Relaxed point defects in Cd2ZnBeTe4 (I-4)

Each is one defect in a periodic cell, named by the atoms that it adds and removes. Nearby atoms may have rearranged, and its site needn't be the most stable one. Unless it was free, the lattice is the bulk crystal's, which may come from another functional.

Te in place of one Be atom (Be15Cd32Te65Zn16, charge +2), relaxed in r2SCAN:
128
Lattice="0 -12.5169 -12.2158 -12.5169 0 -12.2158 12.5169 0 -12.2158" pbc="T T T"
Te -1.644 -11.203 -32.193
Te 1.576 -11.107 -29.26
Te -1.581 -7.684 -29.262
Te -4.956 -10.878 -28.939
Te -0.002 -9.401 -27.49
Be 6.27 -9.402 -27.471
Be 0.001 -3.125 -27.474
Te -7.755 -10.722 -26.029
Te 4.781 -10.741 -26.016
Te -4.783 -8.058 -26.014
Te -1.497 -4.459 -26.026
Te -1.749 -11.012 -25.713
Te 1.748 -7.795 -25.718
Zn -9.388 -9.389 -24.427
Zn 3.26 -9.473 -24.289
Zn -3.259 -9.325 -24.291
Cd -0.093 -6.141 -24.296
Te -10.712 -11.058 -22.857
Te 8.061 -11.054 -22.856
Te -1.805 -1.486 -22.854
Te -4.504 -11.074 -22.789
Te 1.811 -11.052 -22.778
Te -8.06 -7.734 -22.849
Te -1.813 -7.746 -22.78
Te 4.501 -7.72 -22.789
Te -4.454 -4.787 -22.832
Te 1.833 -4.762 -22.805
Cd -6.27 -9.362 -21.384
Cd 6.264 -9.438 -21.388
Cd -0.034 -3.153 -21.406
Cd -0.001 -9.397 -21.336
Be -3.15 -6.251 -21.337
Be 3.126 -6.267 -21.335
Te -10.883 -7.586 -19.979
Te 7.867 -7.571 -19.956
Te 1.664 -1.384 -19.96
Te -7.875 -11.223 -19.949
Te -1.643 -11.202 -19.894
Te 4.622 -11.202 -19.893
Te -4.619 -7.599 -19.896
Te 1.641 -7.594 -19.894
Te -7.897 -4.936 -19.92
Te -1.645 -4.939 -19.903
Te 4.621 -4.927 -19.915
Te -4.626 -1.34 -19.921
Cd 9.236 -9.503 -18.487
Cd -9.242 -9.281 -18.487
Zn -0.093 -0.156 -18.461
Cd -3.127 -9.396 -18.317
Cd 3.126 -9.401 -18.318
Zn -0.014 -6.276 -18.302
Zn 6.24 -6.269 -18.321
Zn -6.246 -6.243 -18.325
Cd -3.157 -3.151 -18.346
Cd 3.12 -3.163 -18.323
Cd -9.358 -3.128 -18.338
Zn -6.27 -0.037 -18.312
Te 7.562 -4.594 -16.753
Te 4.952 -1.684 -16.759
Te -4.931 -10.874 -16.721
Te 1.324 -10.872 -16.723
Te -7.566 -7.908 -16.725
Te -1.331 -7.925 -16.719
Te 4.93 -7.917 -16.728
Te -11.176 -4.597 -16.731
Te -4.934 -4.608 -16.718
Te 1.319 -4.619 -16.723
Te -7.587 -1.665 -16.709
Te -1.344 -1.681 -16.736
Cd -3.233 -0.113 -15.358
Be -0.001 -9.398 -15.253
Be 6.238 -9.389 -15.253
Cd -3.13 -6.267 -15.295
Cd 3.121 -6.274 -15.284
Cd -9.285 -6.159 -15.347
Be -0.006 -3.154 -15.262
Be -6.255 -3.135 -15.25
Be 6.256 -3.139 -15.257
Cd 9.288 -6.181 -15.21
Cd 3.229 -0.105 -15.213
Te -1.492 -10.731 -13.813
Te -4.77 -8.066 -13.819
Te 1.49 -8.068 -13.808
Te -1.492 -4.47 -13.815
Te 4.769 -4.475 -13.821
Te -7.718 -4.448 -13.78
Te -11.027 -1.806 -13.816
Te -4.791 -1.826 -13.78
Te 1.498 -1.827 -13.812
Te 7.747 -1.811 -13.819
Zn -3.132 -9.398 -12.231
Cd -6.236 -6.275 -12.23
Cd 0 -6.269 -12.241
Cd 6.252 -6.243 -12.216
Zn 3.152 -3.154 -12.208
Zn -9.389 -3.12 -12.224
Zn -3.118 -3.149 -12.215
Zn 9.373 -3.128 -12.206
Cd -6.279 0 -12.237
Cd 6.267 -0.038 -12.215
Cd 0.101 -0.147 -12.078
Te -1.814 -7.738 -10.644
Te -4.459 -4.784 -10.631
Te 1.799 -4.788 -10.64
Te -8.058 -1.484 -10.633
Te -1.829 -1.512 -10.581
Te 4.453 -1.49 -10.616
Cd -0.005 -9.397 -9.244
Be -3.134 -6.266 -9.182
Be 3.144 -6.243 -9.18
Cd -6.261 -3.135 -9.185
Cd 0.03 -3.131 -9.181
Cd 6.257 -3.139 -9.179
Be -9.389 -0.01 -9.181
Be 9.365 -0.029 -9.18
Be -3.13 -0.007 -9.117
Be 3.149 -0.028 -9.118
Te -1.671 -4.897 -7.738
Te -4.624 -1.347 -7.695
Te 1.646 -1.344 -7.685
Zn 0.087 -6.121 -6.239
Cd -3.126 -3.116 -6.104
Zn -6.236 0.001 -6.101
Zn 0.01 -0.013 -6.091
Te -1.324 -1.661 -4.505
Cd -3.127 -0.01 -3.066
Cd 3.124 -0.002 -3.076
Cd -0.005 -0.01 -0.025

One Cd vacancy (Be16Cd31Te64Zn16, charge -2), relaxed in r2SCAN:
127
Lattice="0 -12.5169 -12.2158 -12.5169 0 -12.2158 12.5169 0 -12.2158" pbc="T T T"
Be -3.093 -12.497 -33.521
Te -1.53 -11.112 -32.312
Cd -3.037 -9.483 -30.667
Zn -0.103 -12.454 -30.622
Zn -6.245 -12.511 -30.523
Te 1.314 -10.85 -28.992
Te -4.913 -10.838 -28.968
Te -1.314 -7.922 -28.996
Cd 3.103 -12.491 -27.546
Be -6.257 -9.396 -27.478
Be 0 -9.385 -27.511
Be 6.249 -9.376 -27.477
Te -7.752 -10.71 -26.014
Te -1.493 -10.721 -26.043
Te 4.758 -10.722 -26.03
Te 1.493 -8.056 -26.037
Te -4.764 -8.049 -26.035
Te -1.496 -4.464 -26.032
Cd 0.007 -6.256 -24.453
Cd 6.27 -12.499 -24.422
Zn -3.131 -9.392 -24.444
Zn 3.129 -9.38 -24.425
Cd -6.273 -6.274 -24.423
Zn -3.119 -3.121 -24.413
Cd -12.423 -12.425 -24.323
Zn -9.452 -9.491 -24.338
Te -4.465 -11.035 -22.842
Te 1.796 -11.042 -22.839
Te 8.073 -11.04 -22.822
Te -8.081 -7.732 -22.831
Te -1.801 -7.733 -22.843
Te 4.461 -7.734 -22.831
Te -4.458 -4.785 -22.836
Te 1.798 -4.78 -22.841
Te -1.805 -1.465 -22.847
Te -10.807 -10.919 -22.655
Be -9.421 -12.477 -21.432
Be -3.135 -12.512 -21.37
Cd -6.296 -9.388 -21.396
Cd -0.003 -9.386 -21.396
Cd 6.293 -9.382 -21.386
Be -3.131 -6.257 -21.362
Be 3.127 -6.256 -21.367
Cd -6.262 -3.128 -21.369
Cd -0.004 -3.095 -21.401
Be -9.428 -6.276 -21.311
Te -10.99 -7.666 -20.104
Te -7.916 -11.18 -19.915
Te -1.645 -11.176 -19.91
Te 4.621 -11.18 -19.911
Te -4.626 -7.593 -19.915
Te 1.637 -7.595 -19.909
Te 7.909 -7.591 -19.903
Te -7.898 -4.921 -19.904
Te -1.636 -4.922 -19.914
Te 4.616 -4.925 -19.913
Te -4.623 -1.338 -19.903
Te 1.635 -1.319 -19.922
Cd -9.485 -9.295 -18.456
Zn -12.415 -6.318 -18.419
Zn -6.276 -12.495 -18.338
Zn 0.001 -12.515 -18.312
Cd -3.137 -9.376 -18.317
Cd 3.129 -9.398 -18.316
Zn -6.268 -6.258 -18.31
Zn -0.007 -6.258 -18.306
Zn 6.266 -6.269 -18.327
Cd -9.391 -3.138 -18.32
Cd -3.129 -3.122 -18.319
Cd 3.111 -3.116 -18.348
Te -7.607 -7.937 -16.76
Te -4.934 -10.866 -16.721
Te 1.321 -10.863 -16.709
Te -1.331 -7.909 -16.71
Te 4.926 -7.906 -16.72
Te -11.205 -4.605 -16.739
Te -4.929 -4.609 -16.72
Te 1.329 -4.61 -16.719
Te 7.583 -4.602 -16.729
Te -1.317 -1.653 -16.737
Te -7.591 -1.647 -16.723
Te 4.93 -1.649 -16.734
Cd -9.387 -6.26 -15.328
Cd -3.132 -6.254 -15.25
Cd 9.414 -6.282 -15.331
Be -12.512 -3.123 -15.256
Be -6.26 -3.128 -15.258
Be -0.013 -3.135 -15.252
Be 6.257 -3.124 -15.259
Cd -9.389 -0.002 -15.255
Cd -3.136 -0.003 -15.322
Cd -3.106 -12.486 -15.246
Be -0.005 -9.386 -15.216
Cd 3.102 -6.285 -15.245
Te -1.486 -10.706 -13.755
Te -4.768 -8.067 -13.796
Te 1.477 -8.064 -13.757
Te -7.755 -4.47 -13.819
Te -1.468 -4.482 -13.778
Te 4.767 -4.46 -13.808
Te -11.052 -1.777 -13.785
Te -4.764 -1.794 -13.812
Te 1.491 -1.791 -13.82
Te 7.748 -1.795 -13.805
Cd -6.248 -6.256 -12.232
Zn -9.388 -3.121 -12.229
Zn -3.125 -3.139 -12.214
Zn 3.11 -3.142 -12.209
Cd -6.273 -0.004 -12.233
Cd -0.009 -0.001 -12.238
Zn -3.072 -9.28 -12.109
Cd -0.098 -6.353 -12.098
Te -4.46 -4.779 -10.627
Te 1.8 -4.79 -10.63
Te -8.064 -1.479 -10.631
Te -1.8 -1.472 -10.62
Te 4.45 -1.475 -10.624
Te -1.718 -7.854 -10.43
Be -3.106 -6.296 -9.208
Cd 0 -3.157 -9.183
Cd -6.262 -3.127 -9.205
Be 3.13 0 -9.145
Te -1.64 -4.935 -7.708
Te -4.623 -1.327 -7.701
Te 1.634 -1.334 -7.697
Cd -3.117 -3.139 -6.134
Te -1.335 -1.645 -4.506

One Zn vacancy (Be16Cd32Te64Zn15, charge -2), relaxed in r2SCAN:
127
Lattice="0 -12.5169 -12.2158 -12.5169 0 -12.2158 12.5169 0 -12.2158" pbc="T T T"
Cd -0.089 -9.504 -33.525
Te -1.577 -11.346 -32.065
Cd -3.057 -9.491 -30.65
Zn -6.217 -12.509 -30.528
Cd 3.025 -9.465 -30.453
Zn 0.006 -6.306 -30.545
Te 1.168 -10.919 -29.014
Te -1.332 -7.937 -28.959
Te -4.892 -10.871 -28.936
Cd 3.012 -12.435 -27.596
Be -6.24 -9.405 -27.488
Be 0.069 -9.405 -27.496
Be 6.24 -9.384 -27.475
Be -0.001 -3.132 -27.477
Te -7.743 -10.719 -26.025
Te -1.489 -10.716 -26.041
Te 4.739 -10.723 -26.044
Te -4.768 -8.054 -26.03
Te 1.5 -8.038 -26.009
Te -1.499 -4.46 -26.03
Cd 6.236 -12.501 -24.454
Zn -9.401 -9.404 -24.416
Zn -3.115 -9.399 -24.448
Zn 3.135 -9.381 -24.423
Zn 9.374 -9.386 -24.426
Cd 0.013 -6.245 -24.435
Zn -3.122 -3.115 -24.415
Cd -0.005 -0.001 -24.403
Te 8.036 -11.035 -22.851
Te -10.711 -11.042 -22.831
Te -4.455 -11.037 -22.839
Te 1.797 -11.045 -22.839
Te -8.063 -7.737 -22.837
Te -1.808 -7.727 -22.84
Te 4.459 -7.729 -22.828
Te -4.462 -4.781 -22.838
Te 1.796 -4.76 -22.824
Te -1.817 -1.476 -22.83
Be 3.13 -12.514 -21.365
Cd -6.277 -9.408 -21.372
Cd 0.004 -9.377 -21.405
Cd 6.27 -9.377 -21.39
Be -9.407 -6.281 -21.357
Be 9.378 -6.274 -21.367
Be -3.117 -6.239 -21.359
Be 3.129 -6.242 -21.368
Cd 6.237 -3.141 -21.39
Be 9.403 -12.446 -21.347
Cd 0.082 -3.018 -21.318
Be 3.102 -0.071 -21.35
Te -7.926 -11.184 -19.906
Te -1.642 -11.178 -19.918
Te 4.626 -11.185 -19.911
Te -10.887 -7.635 -19.931
Te -4.621 -7.586 -19.922
Te 1.635 -7.583 -19.916
Te 7.907 -7.602 -19.896
Te -7.904 -4.934 -19.921
Te -1.636 -4.886 -19.935
Te 4.598 -4.914 -19.896
Te -4.6 -1.335 -19.902
Te 1.563 -1.174 -19.853
Cd 3.044 -3.023 -18.435
Cd -3.139 -9.381 -18.326
Cd 3.135 -9.381 -18.342
Zn -6.261 -6.26 -18.314
Zn 6.255 -6.257 -18.332
Zn -0.012 -6.214 -18.333
Cd -9.385 -3.139 -18.323
Zn 6.21 -0.007 -18.314
Cd -3.034 -3.061 -18.24
Te -7.595 -7.928 -16.751
Te -1.178 -1.608 -16.796
Te -4.945 -10.863 -16.733
Te 1.329 -10.863 -16.731
Te -1.33 -7.902 -16.739
Te 4.937 -7.915 -16.729
Te -11.196 -4.616 -16.735
Te -4.93 -4.594 -16.749
Te 1.323 -4.581 -16.746
Te 7.573 -4.602 -16.726
Te -7.581 -1.654 -16.732
Te 4.883 -1.646 -16.723
Cd -3.019 -0.087 -15.382
Cd -3.145 -12.512 -15.284
Be -0.008 -9.383 -15.261
Cd -9.38 -6.276 -15.297
Cd 9.403 -6.274 -15.323
Cd -3.145 -6.247 -15.296
Cd 3.107 -6.243 -15.326
Be -6.249 -3.135 -15.259
Be -0.08 -3.122 -15.277
Be 6.231 -3.111 -15.273
Te -1.494 -10.722 -13.808
Te -4.776 -8.052 -13.815
Te 1.493 -8.059 -13.815
Te -7.749 -4.47 -13.818
Te -1.506 -4.489 -13.789
Te 4.76 -4.464 -13.814
Te -11.032 -1.794 -13.808
Te -4.747 -1.798 -13.829
Te 1.481 -1.808 -13.826
Te 7.735 -1.8 -13.81
Cd -0.002 -0.003 -12.264
Cd -6.261 -6.259 -12.224
Cd -0.019 -6.283 -12.21
Cd 6.255 -6.259 -12.228
Zn -9.38 -3.134 -12.214
Zn -3.139 -3.138 -12.209
Zn 3.108 -3.119 -12.231
Cd -6.242 -0.019 -12.239
Te -1.806 -7.762 -10.601
Te -4.467 -4.787 -10.612
Te 1.802 -4.792 -10.624
Te -8.047 -1.485 -10.637
Te -1.804 -1.474 -10.622
Te 4.446 -1.481 -10.622
Cd -0.01 -3.144 -9.188
Cd 6.269 -3.112 -9.155
Be -3.138 -0.003 -9.15
Te -1.642 -4.937 -7.699
Te -4.634 -1.333 -7.696
Te 1.636 -1.341 -7.702
Cd -3.142 -3.138 -6.127
Zn -0.002 0 -6.106
Te -1.337 -1.654 -4.517
Cd 3.137 -0.006 -3.067
